Relaxed surfaces of WS2 (P63/mmc)

Miller indices refer to the conventional cell with roughly a = 3.2 Å, c = 12.4 Å. A slab's termination, or an adsorbate's site, needn't be the most stable one. Unless it was free, the lattice is the bulk crystal's, which may come from another functional.

A (0001) slab (4 S and 2 W atoms), relaxed in r2SCAN+rVV10:
6
Lattice="3.17 0 0 -1.585 2.7453 0 0 0 24.1118" pbc="T T F"
S 1.585 0.915 7.37
W 0 1.83 8.933
S 1.585 0.915 10.496
S 0 1.83 13.616
W 1.585 0.915 15.179
S 0 1.83 16.742
